Relaxed surfaces of LiBa2Ag3Bi4 (P-4m2)

Miller indices refer to the conventional cell with roughly a = 4.9 Å, c = 12.3 Å. A slab's termination, or an adsorbate's site, needn't be the most stable one. Unless it was free, the lattice is the bulk crystal's, which may come from another functional.

A (112) slab (12 Ag, 8 Ba, 16 Bi and 4 Li atoms), relaxed in r2SCAN:
40
Lattice="6.9239 0 0 0 14.046 0 0 0 26.2775" pbc="T T F"
Bi 5.194 0.549 7.713
Ba 1.705 1.656 8.537
Bi 0.173 5.146 8.549
Ag 5.219 7.298 8.481
Bi 3.314 5.161 8.555
Li 3.714 12.39 8.722
Ba 1.719 8.802 8.859
Ag 6.607 12.497 8.979
Bi 5.167 9.995 9.123
Ag 5.191 2.857 9.264
Bi 1.8 12.849 10.845
Ag 1.735 5.984 10.942
Ag 3.592 10.582 11.514
Li 6.811 10.654 11.523
Ba 5.186 0.094 11.623
Bi 3.48 3.679 11.605
Bi 6.904 3.684 11.608
Ba 5.195 7.257 11.853
Ag 1.721 1.323 12.207
Bi 1.729 8.431 12.378
Bi 5.191 11.128 13.9
Ag 5.183 4.19 14.071
Ba 1.734 12.302 14.425
Bi 0.018 1.834 14.672
Bi 3.442 1.829 14.67
Ba 1.724 5.42 14.655
Li 3.349 8.906 14.755
Ag 0.13 8.978 14.763
Ag 5.197 13.576 15.335
Bi 5.262 6.71 15.433
Ag 1.729 2.656 17.013
Bi 1.705 9.565 17.154
Ag 3.145 7.062 17.299
Ba 5.181 10.757 17.419
Li 0.252 7.17 17.555
Bi 3.635 0.367 17.728
Bi 6.776 0.352 17.722
Ba 5.167 3.857 17.74
Ag 1.757 12.261 17.796
Bi 1.733 4.964 18.564

A (110) slab (9 Ag, 6 Ba, 12 Bi and 3 Li atoms), relaxed in r2SCAN:
30
Lattice="6.9239 0 0 0 12.2209 0 0 0 26.1859" pbc="T T F"
Bi 5.193 1.692 7.682
Ba 1.69 2.996 8.123
Ag 5.168 4.332 8.483
Bi 0.142 6.216 9.646
Bi 3.306 6.239 9.639
Li 3.765 0.209 9.669
Ag 6.585 0.456 9.821
Ag 5.195 7.793 11.268
Bi 5.197 10.587 11.26
Bi 1.791 1.538 11.405
Ag 1.734 4.381 11.376
Ba 1.726 9.36 11.375
Ba 5.188 3.04 11.532
Ag 3.667 0 13.093
Li 6.815 0 13.093
Bi 0.021 6.11 13.093
Bi 3.441 6.11 13.093
Ba 5.188 9.181 14.654
Ba 1.726 2.861 14.811
Ag 1.734 7.84 14.809
Bi 1.791 10.683 14.781
Bi 5.197 1.634 14.926
Ag 5.195 4.428 14.918
Ag 6.585 11.765 16.364
Bi 0.142 6.005 16.54
Bi 3.306 5.982 16.547
Li 3.765 12.012 16.516
Ag 5.168 7.889 17.703
Ba 1.69 9.225 18.063
Bi 5.193 10.529 18.504

A (111) slab (24 Ag, 16 Ba, 32 Bi and 8 Li atoms), relaxed in r2SCAN:
80
Lattice="6.9239 0 0 0 25.4036 0 0 0 29.1236" pbc="T T F"
Bi 3.657 5.925 7.98
Bi 6.706 5.928 7.982
Bi 1.759 13.706 8.04
Bi 5.201 1.016 8.128
Ba 1.699 2.336 8.695
Ba 5.169 14.974 8.838
Ag 5.192 3.616 9.024
Ag 1.73 16.107 9.33
Li 3.714 24.56 9.626
Li 0.312 11.939 9.747
Ag 1.721 7.16 9.869
Ag 3.129 12.119 9.946
Ag 6.639 24.751 9.875
Ag 5.196 19.736 10.316
Ba 5.17 8.556 10.445
Ba 1.709 21.15 10.624
Bi 5.163 22.433 10.728
Bi 1.722 9.762 10.85
Bi 0.047 4.985 11.046
Bi 3.399 4.979 11.039
Bi 0.042 17.66 11.058
Bi 3.424 17.661 11.062
Bi 1.819 0.073 11.62
Bi 5.259 12.853 11.705
Ba 5.19 1.516 12.086
Ba 1.731 14.273 12.216
Ag 1.725 2.811 12.384
Ag 5.193 15.645 12.4
Li 3.458 10.855 12.914
Ag 3.527 23.437 12.933
Li 6.868 23.518 12.891
Ag 0.031 10.813 12.957
Ag 5.187 6.078 13.199
Ag 1.734 18.709 13.289
Ba 1.735 7.497 13.75
Ba 5.194 20.174 13.82
Bi 5.198 8.774 14.079
Bi 1.731 21.452 14.13
Bi 0.003 4 14.504
Bi 3.459 3.998 14.504
Bi 3.465 16.686 14.619
Bi 6.921 16.687 14.619
Bi 1.736 11.912 15.044
Bi 5.193 24.637 14.994
Ba 1.732 0.512 15.304
Ba 5.197 13.189 15.374
Ag 5.196 1.976 15.835
Ag 1.725 14.608 15.925
Li 6.92 9.83 16.209
Ag 3.493 9.872 16.166
Li 3.406 22.571 16.232
Ag 0.065 22.652 16.191
Ag 1.731 5.041 16.724
Ag 5.187 17.875 16.739
Ba 5.193 6.413 16.908
Ba 1.728 19.17 17.038
Bi 1.797 7.833 17.418
Bi 5.281 20.612 17.503
Bi 3.504 3.026 18.065
Bi 6.886 3.025 18.062
Bi 3.508 15.701 18.077
Bi 6.861 15.706 18.084
Bi 5.184 10.924 18.274
Bi 1.701 23.657 18.396
Ba 5.171 24.939 18.499
Ba 1.708 12.13 18.679
Ag 1.734 0.95 18.808
Ag 6.591 8.567 19.178
Ag 3.177 21.339 19.249
Ag 5.183 13.526 19.254
Li 3.774 8.747 19.376
Li 0.252 21.529 19.497
Ag 5.192 4.579 19.794
Ag 1.73 17.07 20.1
Ba 1.707 5.711 20.286
Ba 5.161 18.349 20.429
Bi 1.739 19.67 20.996
Bi 5.221 6.98 21.083
Bi 0.195 14.761 21.144
Bi 3.244 14.757 21.142

A (102) slab (9 Ag, 6 Ba, 12 Bi and 3 Li atoms), relaxed in r2SCAN with the first 12 atoms held:
30
Lattice="4.8959 0 0 0 15.6599 0 0 0 27.0357" pbc="T T F"
Ag 0 14.503 11.494
Ag 2.448 3.041 11.721
Ba 2.448 11.826 12.486
Bi 2.448 0.177 12.563
Ag 2.448 8.006 12.563
Bi 2.448 5.232 13.477
Bi 0 9.25 13.559
Ba 0 2.656 14.549
Li 0 6.476 14.473
Bi 0 14.306 14.473
Ag 0 11.441 15.315
Ag 2.448 15.639 15.542
Bi 2.448 2.881 8.61
Ag 2.448 5.648 8.57
Ba 2.448 14.924 8.97
Ag 2.448 11.002 9.249
Bi 0 12.453 9.49
Bi 2.448 8.2 9.658
Bi 0 1.877 10.444
Li 0 9.578 10.426
Ba 0 5.741 10.888
Ba 2.448 8.718 16.143
Ag 2.448 4.917 16.42
Bi 2.448 12.604 16.589
Bi 2.448 2.102 17.445
Bi 0 6.218 17.418
Ba 0 15.228 18.021
Li 0 3.54 18.147
Ag 0 8.814 18.409
Bi 0 11.59 18.419
